Relaxed point defects in Y2Ge2O7 (Fd-3m)

Each is one defect in a periodic cell, named by the atoms that it adds and removes. Nearby atoms may have rearranged, and its site needn't be the most stable one. Unless it was free, the lattice is the bulk crystal's, which may come from another functional.

Ga in place of one Ge atom (GaGe15O56Y16, charge +1), loosely relaxed in r2SCAN:
88
Lattice="0 9.9153 0 -9.9153 0 0 0 0 9.9153" pbc="T T T"
Ge -2.491 2.483 0.008
Ge -7.432 7.423 0.007
Y -2.472 7.442 0.012
Y -0.006 9.908 0.02
O -1.273 3.735 0.766
O -6.179 8.641 0.766
O -5.74 1.157 1.244
O -8.756 4.174 1.244
O -3.715 6.199 1.216
O -8.682 1.232 1.258
O -1.719 1.251 1.256
O -3.743 3.24 1.257
O -6.675 6.171 1.255
O -0.739 6.197 1.272
O -8.664 8.195 1.256
O -3.717 9.175 1.272
O -6.32 3.594 1.54
O -1.233 8.681 1.742
Ge -5.047 2.443 2.374
Ge -7.471 4.867 2.374
Ge -2.468 0.039 2.495
Y -0.018 2.477 2.484
Y -2.434 5.023 2.466
Ge -9.875 7.445 2.495
Y -4.89 7.48 2.466
Y -7.437 9.895 2.484
O -3.71 1.419 3.285
O -8.496 6.205 3.284
O -4.71 4.137 3.403
O -5.777 5.207 3.398
O -1.229 0.773 3.737
O -6.205 1.729 3.705
O -8.185 3.71 3.705
O -1.299 3.723 3.736
O -1.16 6.682 3.739
O -6.191 8.615 3.736
O -9.141 8.684 3.737
O -3.232 8.754 3.739
O -8.675 1.239 4.212
O -3.653 6.26 4.205
Ge -9.908 0.005 4.969
Y -4.958 0.022 4.951
Ge -7.424 2.49 4.981
Y -9.892 4.956 4.951
Ge -2.457 7.456 4.978
Y -2.322 2.402 5.083
Y -7.511 7.592 5.083
Ga -4.859 5.055 5.213
O -1.231 8.683 5.733
O -6.202 3.713 5.775
O -6.679 1.23 6.196
O -3.708 1.216 6.209
O -0.748 1.227 6.228
O -8.684 3.235 6.196
O -3.606 4.085 6.18
O -8.697 6.206 6.209
O -1.705 6.193 6.213
O -5.828 6.308 6.18
O -3.72 8.208 6.213
O -8.686 9.166 6.228
O -1.184 3.729 6.709
O -6.186 8.729 6.708
Y -4.965 2.476 7.42
Y -7.437 4.948 7.421
Ge -2.459 4.939 7.446
Ge -4.975 7.456 7.446
Ge -7.433 0.011 7.466
Ge -9.903 2.48 7.466
Y -0.021 7.41 7.476
Y -2.505 9.893 7.475
O -3.756 6.158 8.143
O -8.687 1.227 8.205
O -6.196 0.762 8.686
O -1.241 1.719 8.694
O -9.152 3.718 8.686
O -6.203 3.71 8.655
O -3.244 3.716 8.688
O -1.26 5.73 8.702
O -6.198 6.669 8.687
O -8.196 8.673 8.694
O -4.184 8.654 8.702
O -1.239 8.675 8.695
O -3.721 1.226 9.173
O -8.688 6.193 9.173
Y -7.47 2.443 9.856
Y -4.97 4.945 9.899
Ge -0.019 4.955 9.912
Ge -4.959 9.895 9.912

Ga in place of one Ge atom (GaGe31O112Y32, charge -1), relaxed in r2SCAN:
176
Lattice="-9.9153 0 9.9153 0 9.9153 9.9153 -9.9153 9.9153 0" pbc="T T T"
Y 0.001 0.001 0.001
Ge -2.479 2.478 0.004
Ge -7.437 7.436 0.004
O -1.713 1.242 1.241
O -3.716 3.239 1.249
O -6.676 6.199 1.249
O -8.674 8.202 1.24
Ge -2.479 0.005 2.478
Ge -4.958 2.479 2.479
Ge -7.436 4.957 2.479
Ge -9.911 7.436 2.478
Y -4.958 7.437 2.478
O -3.716 1.249 3.24
O -8.666 6.199 3.239
O -4.197 3.72 3.72
O -1.243 3.719 3.719
O -6.195 5.718 3.719
O -9.147 8.681 3.716
O -6.197 8.673 3.719
O -11.149 10.684 3.716
O -3.721 6.196 4.198
O -8.674 11.158 4.201
Ge -7.436 2.479 4.957
Y -2.478 2.478 4.958
Y -9.917 4.959 4.959
Ge -4.958 4.958 4.958
Y 0.002 4.956 4.956
Y -7.437 7.437 4.958
Ge -2.48 7.436 4.958
Y -14.872 9.914 4.959
Ge -9.915 9.915 4.958
Y -4.959 9.917 4.956
Ge -7.431 12.4 4.973
O -6.195 3.719 5.718
O -11.157 8.673 5.714
O -6.676 1.249 6.199
O -8.666 3.239 6.199
O -3.72 4.198 6.196
O -11.634 6.194 6.194
O -8.673 6.196 6.197
O -5.718 6.195 6.195
O -1.718 6.198 6.198
O -13.637 8.197 6.193
O -3.718 8.197 6.197
O -8.681 9.147 6.2
O -10.684 11.15 6.199
O -6.68 11.127 6.193
O -13.634 11.157 6.197
O -8.705 13.151 6.192
O -6.199 8.667 6.676
O -11.165 13.632 6.676
Ge -7.437 0.005 7.436
Ge -9.911 2.478 7.436
Y -4.958 2.478 7.437
Y -7.438 4.958 7.437
Ge -2.48 4.958 7.436
Y -9.927 7.429 7.429
Ge -4.957 7.436 7.436
Y -12.402 9.904 7.429
Ge -7.436 9.911 7.437
Ge -9.92 12.394 7.437
O -8.674 1.241 8.202
O -13.637 6.193 8.197
O -3.718 6.197 8.198
O -8.678 11.153 8.198
O -9.147 3.716 8.681
O -6.197 3.719 8.673
O -11.157 5.714 8.673
O -6.199 6.676 8.667
O -14.116 8.673 8.673
O -11.157 8.674 8.674
O -8.202 8.674 8.674
O -4.195 8.675 8.675
O -1.238 8.678 8.678
O -16.114 10.684 8.68
O -6.199 10.675 8.678
O -11.156 11.628 8.675
O -13.155 13.631 8.666
O -9.155 13.631 8.679
O -6.197 13.634 8.684
O -11.155 15.635 8.674
O -8.681 6.2 9.147
O -13.632 11.151 9.147
O -3.716 11.153 9.156
O -8.679 16.116 9.156
Y -14.872 4.959 9.914
Ge -9.915 4.958 9.915
Y -4.959 4.956 9.917
Y -12.402 7.429 9.904
Ge -7.436 7.437 9.911
Ge -14.873 9.915 9.915
Y -9.917 9.914 9.914
Ge -4.958 9.915 9.915
Y -17.344 12.402 9.926
Ge -12.394 12.394 9.911
Y -7.439 12.392 9.91
Ge -9.915 14.873 9.915
Y -12.392 17.354 9.921
O -11.149 3.716 10.683
O -16.114 8.68 10.683
O -6.199 8.678 10.675
O -11.152 13.63 10.675
O -10.684 6.199 11.15
O -6.68 6.193 11.127
O -13.639 13.151 11.125
O -13.634 16.112 11.146
O -8.674 4.201 11.158
O -13.634 6.196 11.158
O -8.678 8.197 11.153
O -13.632 9.147 11.15
O -3.716 9.156 11.153
O -18.589 11.157 11.157
O -15.63 11.157 11.157
O -11.634 11.154 11.154
O -8.677 11.153 11.153
O -5.72 11.156 11.156
O -8.676 14.111 11.156
O -10.676 16.115 11.152
O -11.156 8.675 11.628
O -16.109 13.638 11.634
O -6.197 13.634 11.633
O -11.153 18.593 11.633
Y -12.393 4.958 12.393
Ge -7.431 4.973 12.4
Ge -9.92 7.437 12.394
Y -17.344 9.926 12.402
Ge -12.394 9.911 12.395
Y -7.439 9.91 12.392
Y -19.82 12.402 12.402
Ge -14.858 12.4 12.4
Y -9.921 12.392 12.392
Y -12.419 14.873 12.419
Y -14.873 17.327 12.418
O -8.705 6.192 13.151
O -13.639 11.126 13.151
O -11.164 6.676 13.632
O -13.155 8.666 13.631
O -9.155 8.679 13.631
O -6.197 8.685 13.634
O -11.152 10.675 13.63
O -16.109 11.634 13.638
O -6.197 11.633 13.634
O -18.112 13.637 13.637
O -14.059 13.598 13.598
O -11.146 13.634 13.634
O -8.197 13.633 13.633
O -16.148 15.686 13.598
O -11.126 16.595 13.639
O -13.151 18.619 13.637
O -8.676 11.156 14.111
O -13.598 16.148 14.06
Ge -9.915 9.915 14.873
Y -12.419 12.419 14.873
Ga -14.873 14.873 14.873
Y -17.328 17.327 14.873
Ge -12.4 17.346 14.858
O -11.155 8.674 15.635
O -16.148 13.598 15.686
O -8.679 9.156 16.116
O -13.634 11.146 16.112
O -10.676 11.152 16.115
O -13.598 14.06 16.148
O -18.6 16.112 16.112
O -15.687 16.148 16.148
O -11.126 13.639 16.595
O -16.108 18.62 16.595
Y -14.873 12.418 17.328
Y -17.327 14.873 17.327
Ge -12.4 14.858 17.346
Ge -14.888 17.346 17.346
Y -12.392 9.921 17.354
Y -19.825 17.354 17.354
O -11.153 11.633 18.593
O -13.151 13.637 18.619
O -16.108 16.595 18.62
O -18.112 18.592 18.592

Ga in place of one Y atom (GaGe16O56Y15), loosely relaxed in r2SCAN:
88
Lattice="0 9.9153 0 -9.9153 0 0 0 0 9.9153" pbc="T T T"
Ge -4.962 0 0.002
Y -7.44 2.491 0.03
Ge -2.483 2.465 0.019
Ge -0.004 4.958 0.002
Ge -7.446 7.421 0.026
Y -2.377 7.548 0.094
O -1.25 3.724 0.751
O -6.203 8.67 0.756
O -8.858 1.038 0.975
O -5.757 1.239 1.228
O -3.753 3.262 1.231
O -8.681 4.162 1.23
O -6.666 6.176 1.239
O -3.68 6.24 1.223
O -1.819 1.301 1.326
O -0.753 6.183 1.253
O -8.669 8.152 1.262
O -3.743 9.166 1.258
O -6.22 3.704 1.719
O -1.325 8.605 1.827
Y -0.084 2.368 2.381
Y -7.521 9.867 2.415
Ge -4.973 2.476 2.481
Ge -7.447 4.946 2.483
Y -2.479 4.956 2.478
Y -4.957 7.439 2.483
Ge -0.015 7.44 2.488
Ge -2.492 9.912 2.494
O -8.679 6.187 3.246
O -3.753 1.232 3.268
O -1.259 0.747 3.744
O -6.223 1.714 3.699
O -8.208 3.713 3.711
O -4.202 3.718 3.718
O -1.223 3.673 3.68
O -6.2 5.718 3.719
O -9.164 8.665 3.732
O -6.233 8.696 3.69
O -1.235 6.647 3.754
O -3.272 8.681 3.754
O -8.692 1.229 4.153
O -3.722 6.195 4.202
Y -4.956 0.002 4.941
Ge -7.446 2.478 4.929
Y -9.907 4.937 4.925
Y -7.44 7.429 4.948
Y -2.488 2.474 4.95
Ge -4.962 4.957 4.96
Ge -2.484 7.435 4.972
Ge -0.004 9.913 4.964
O -6.204 3.716 5.717
O -1.234 8.675 5.758
O -6.671 1.243 6.176
O -3.699 1.218 6.223
O -0.761 1.245 6.206
O -8.677 3.23 6.191
O -3.721 4.196 6.2
O -8.696 6.203 6.208
O -5.72 6.197 6.203
O -1.72 6.21 6.223
O -3.703 8.198 6.224
O -8.664 9.153 6.2
O -1.246 3.733 6.668
O -6.181 8.669 6.672
Y -4.951 2.487 7.436
Ge -0.02 2.507 7.428
Y -7.428 4.958 7.434
Ge -2.486 4.969 7.447
Ge -4.936 7.433 7.448
Ge -7.392 9.914 7.395
Y -2.439 0.027 7.498
Y -0.026 7.43 7.451
O -8.675 1.229 8.15
O -3.723 6.192 8.208
O -6.191 0.762 8.659
O -1.208 1.727 8.7
O -9.153 3.724 8.665
O -6.204 3.712 8.695
O -3.23 3.712 8.674
O -1.235 5.754 8.683
O -6.207 6.696 8.674
O -8.185 8.728 8.702
O -4.155 8.681 8.69
O -1.001 8.88 8.846
O -8.674 6.201 9.15
O -3.719 1.243 9.156
Ga -9.562 0.069 9.472
Y -4.93 4.979 9.907
